Relaxed point defects in CrH6SO7 (Cc)

Each is one defect in a periodic cell, named by the atoms that it adds and removes. Nearby atoms may have rearranged, and its site needn't be the most stable one. Unless it was free, the lattice is the bulk crystal's, which may come from another functional.

One O vacancy (Cr8H48O55S8), relaxed in r2SCAN+U:
119
Lattice="-4.8542 0 -7.5164 -1.5485 0 14.889 -1.5485 13.2711 14.889" pbc="T T T"
H -4.555 1.535 -4.936
H -3.369 1.113 -1.659
O -3.722 1.165 -0.739
O -4.59 4.027 -0.488
H -3.387 0.352 -0.273
Cr -5.589 1.8 -0.138
H -2.519 2.185 0.169
S -4.362 5.128 0.469
O -5.612 5.884 0.707
H -1.903 2.548 1.591
O -4.835 1.775 1.781
O -3.947 4.491 1.758
H -4.498 2.648 2.049
H -5.373 1.421 2.526
O -2.121 2.656 3.274
Cr -3.201 4.865 3.607
O -0.794 0.683 3.734
H -5.78 4.495 3.791
S -1.876 1.557 4.228
S -4.72 8.207 4.232
O -4.995 4.15 4.265
O -3.111 0.778 4.46
O -5.953 7.43 4.47
H -5.157 4.256 5.233
O -1.477 2.19 5.527
O -4.329 8.866 5.525
O -2.553 4.78 5.568
H -2.012 3.978 5.701
H -4.155 1.129 5.776
H -3.322 4.657 6.183
O -4.496 1.207 6.697
O -4.854 4.336 6.896
H -4.148 0.411 7.178
H -1.406 6.976 7.215
Cr -6.358 1.818 7.309
Cr -3.559 8.512 7.353
H -3.296 2.298 7.623
H -6.129 8.799 7.609
S -5.034 5.36 8.012
O -2.48 2.565 8.087
O -5.34 9.182 8.052
H -5.512 9.197 9.024
H -2.666 2.568 9.055
O -5.583 1.888 9.199
O -4.776 4.509 9.284
O -2.837 8.416 9.267
H -5.307 2.811 9.407
H -4.539 12.247 9.512
H -1.746 5.611 9.552
H -2.474 9.27 9.566
H -3.392 8.053 10.002
O -4.884 12.185 10.434
O -2.116 5.547 10.465
O -2.833 2.689 10.734
O -5.708 9.33 10.709
H -4.544 12.991 10.905
H -1.777 6.341 10.953
Cr -6.755 11.544 11.032
Cr -3.975 4.868 11.08
O -1.56 0.688 11.235
O -4.418 7.334 11.173
H -6.513 4.447 11.301
H -3.698 11.129 11.339
S -2.635 1.591 11.696
S -5.492 8.222 11.664
O -5.729 4.1 11.773
O -2.903 10.778 11.79
O -3.888 0.834 11.903
O -6.74 7.459 11.874
H -5.915 4.12 12.741
H -3.077 10.773 12.76
O -5.998 11.532 12.95
O -2.255 2.226 13
O -3.209 4.902 12.99
O -5.094 8.845 12.968
H -5.662 10.654 13.209
H -2.86 4.04 13.276
H -2.115 7.678 13.356
H -3.736 5.271 13.735
H -6.537 11.882 13.696
O -2.46 7.75 14.276
O -3.239 10.652 14.445
H -2.176 6.902 14.748
Cr -4.332 8.428 14.815
O -4.855 6.031 14.863
O -1.991 12.675 14.926
H -6.897 8.831 15.031
S -3.049 11.759 15.403
O -3.274 2.538 15.511
O -6.108 9.179 15.489
O -1.673 5.665 15.588
O -4.315 12.497 15.608
H -6.292 9.176 16.457
O -3.598 8.435 16.741
O -2.654 11.138 16.706
H -5.32 12.213 16.948
H -2.503 5.504 16.996
H -3.249 9.302 17.013
H -4.131 8.075 17.487
O -2.865 5.488 17.927
O -5.668 12.15 17.87
O -6.507 9.295 18.152
H -5.322 12.953 18.345
H -2.533 6.31 18.368
Cr -7.542 11.53 18.474
O -5.182 7.327 18.651
H -4.464 11.118 18.774
O -3.668 10.775 19.23
H -3.854 10.772 20.196
O -6.791 11.563 20.393
H -2.943 7.729 20.714
H -6.466 10.689 20.672
H -7.333 11.931 21.129
O -3.287 7.789 21.636
O -4.07 10.637 21.899
O -2.757 12.622 22.365
S -3.839 11.747 22.853
O -5.08 12.523 23.056
O -3.457 11.116 24.155
